Relaxed structures: PbSnO3/CaSnO3 on KTaO3(001)

Each layer is strained to the substrate's lattice, and an alloy is one ordered cell. In a superlattice, the layers' middles were held while the interfaces relaxed.

Bulk PbSnO3, strained in its (001) plane, started from a⁻a⁻c⁺ tilts (PbSnO3), relaxed in r2SCAN:
{"group": "Pnma", "cell": {"a": 5.643, "b": 8.331, "c": 5.643}, "sites": [["O", "4c", 0.0068, 0.25, 0.0517], ["O", "8d", 0.2052, 0.0219, 0.7046], ["Pb", "4c", 0.0182, 0.75, 0.5042], ["Sn", "4a", 0, 0, 0]]}
